Relaxed point defects in Mo2STe3 (P63/mmc)

Each is one defect in a periodic cell, named by the atoms that it adds and removes. Nearby atoms may have rearranged, and its site needn't be the most stable one. Unless it was free, the lattice is the bulk crystal's, which may come from another functional.

One Te vacancy (Mo56S28Te83, charge -2), relaxed in r2SCAN+rVV10:
167
Lattice="6.8874 0 -14.0354 3.4437 17.8939 0 17.2184 5.9646 0" pbc="T T T"
Te 18.927 6.956 -12.352
Te 13.749 9.923 -12.365
Te 8.609 12.928 -12.359
Te 12.057 12.935 -12.365
Te 15.483 12.933 -12.368
Te 18.942 12.935 -12.362
Te 24.133 15.884 -12.358
Te 10.34 15.973 -12.363
Te 17.208 15.965 -12.365
Te 22.391 18.881 -12.353
Te 8.653 1.186 -12.323
Te 17.202 3.979 -12.348
Te 8.662 6.782 -12.275
Te 11.995 6.782 -12.276
Te 15.481 6.938 -12.348
Te 22.4 6.981 -12.346
Te 20.663 9.951 -12.349
Te 22.388 12.906 -12.347
Te 18.918 18.903 -12.344
Te 15.467 19.07 -12.343
S 10.332 9.913 -12.072
S 17.208 9.943 -12.081
S 20.667 15.91 -12.081
S 13.776 15.96 -12.107
S 24.101 21.881 -12.079
S 6.934 3.974 -12.027
S 13.719 3.961 -12.033
Mo 8.726 10.873 -10.551
Mo 11.944 10.877 -10.556
Mo 15.581 10.877 -10.562
Mo 18.824 10.886 -10.551
Mo 17.209 13.948 -10.562
Mo 10.337 13.954 -10.562
Mo 13.773 14.079 -10.572
Mo 22.294 16.83 -10.553
Mo 12.178 16.899 -10.571
Mo 15.377 16.9 -10.57
Mo 24.11 20.01 -10.552
Mo 6.854 2.134 -10.499
Mo 10.361 2.24 -10.507
Mo 15.391 4.901 -10.522
Mo 19.035 4.909 -10.544
Mo 6.898 7.929 -10.539
Mo 13.759 7.934 -10.543
Mo 20.655 7.954 -10.536
Mo 10.329 8.05 -10.529
Mo 17.206 8.073 -10.549
Mo 22.477 10.874 -10.523
Mo 20.662 14.041 -10.55
Mo 8.494 16.862 -10.547
Mo 19.052 16.854 -10.549
Mo 20.664 19.878 -10.536
Mo 17.238 20.016 -10.498
Mo 8.502 4.804 -10.392
Mo 12.149 4.788 -10.401
S 10.337 9.939 -9.019
S 17.2 9.951 -9.029
S 20.669 15.909 -9.023
S 13.776 15.953 -9.045
S 24.105 21.875 -9.019
S 6.837 3.985 -8.944
S 13.811 3.98 -8.944
Te 12.067 12.944 -8.761
Te 15.475 12.939 -8.763
Te 10.355 15.96 -8.758
Te 17.197 15.951 -8.755
Te 5.152 0.989 -8.705
Te 8.609 6.937 -8.702
Te 12.05 6.932 -8.709
Te 15.493 6.963 -8.732
Te 18.918 6.957 -8.734
Te 6.904 9.943 -8.744
Te 13.764 9.95 -8.748
Te 20.637 9.957 -8.729
Te 8.619 12.935 -8.75
Te 18.932 12.94 -8.746
Te 22.374 12.929 -8.73
Te 12.094 18.938 -8.75
Te 15.459 18.93 -8.734
Te 18.951 18.875 -8.707
Te 22.408 18.876 -8.742
Te 20.672 21.875 -8.724
Te 10.328 4.036 -8.548
Te 6.894 1.977 -5.331
Te 5.164 4.972 -5.328
Te 8.616 4.976 -5.317
Te 12.054 4.975 -5.319
Te 15.51 4.97 -5.324
Te 10.333 7.937 -5.318
Te 17.219 7.939 -5.327
Te 5.177 10.931 -5.317
Te 8.604 10.931 -5.321
Te 12.063 10.936 -5.325
Te 15.492 10.935 -5.325
Te 18.95 10.938 -5.324
Te 6.891 13.902 -5.322
Te 13.779 13.904 -5.325
Te 20.666 13.899 -5.311
Te 8.624 16.896 -5.327
Te 12.051 16.9 -5.327
Te 15.512 16.901 -5.324
Te 18.94 16.892 -5.32
Te 17.225 19.867 -5.324
Te 22.38 22.861 -5.325
S 3.451 1.979 -5.053
S 6.888 7.944 -5.032
S 13.777 7.95 -5.042
S 10.337 13.914 -5.041
S 17.229 13.91 -5.036
S 13.782 19.88 -5.041
S 20.667 19.877 -5.038
Mo 3.449 3.845 -3.524
Mo 10.337 3.851 -3.51
Mo 6.888 3.97 -3.51
Mo 5.274 7.009 -3.498
Mo 8.507 7.017 -3.502
Mo 12.166 7.019 -3.504
Mo 15.395 7.018 -3.512
Mo 19.052 7.017 -3.52
Mo 6.891 9.813 -3.505
Mo 13.779 9.817 -3.512
Mo 10.337 9.938 -3.508
Mo 17.226 9.936 -3.513
Mo 5.065 12.981 -3.509
Mo 8.721 12.981 -3.511
Mo 11.954 12.982 -3.512
Mo 15.607 12.981 -3.51
Mo 18.842 12.973 -3.499
Mo 10.338 15.783 -3.51
Mo 17.225 15.778 -3.507
Mo 6.894 15.904 -3.512
Mo 13.782 15.903 -3.514
Mo 20.667 15.896 -3.501
Mo 8.513 18.945 -3.519
Mo 12.164 18.947 -3.515
Mo 15.398 18.947 -3.51
Mo 19.051 18.943 -3.509
Mo 20.669 21.747 -3.507
Mo 17.226 21.866 -3.51
S 3.452 1.982 -1.992
S 6.891 7.946 -1.972
S 13.783 7.952 -1.978
S 10.338 13.915 -1.981
S 17.223 13.91 -1.977
S 13.78 19.877 -1.98
S 20.668 19.878 -1.978
Te 5.153 4.952 -1.691
Te 8.619 4.968 -1.694
Te 12.052 4.97 -1.695
Te 3.448 7.932 -1.682
Te 10.337 7.942 -1.691
Te 17.226 7.939 -1.703
Te 5.179 10.937 -1.694
Te 8.609 10.936 -1.697
Te 12.068 10.939 -1.698
Te 15.498 10.935 -1.701
Te 18.964 10.917 -1.693
Te 6.894 13.908 -1.7
Te 13.78 13.907 -1.699
Te 5.168 16.909 -1.698
Te 8.623 16.908 -1.699
Te 12.055 16.903 -1.701
Te 15.51 16.902 -1.698
Te 18.939 16.898 -1.695
Te 10.336 19.868 -1.701
Te 17.225 19.871 -1.696
Te 18.954 22.868 -1.697
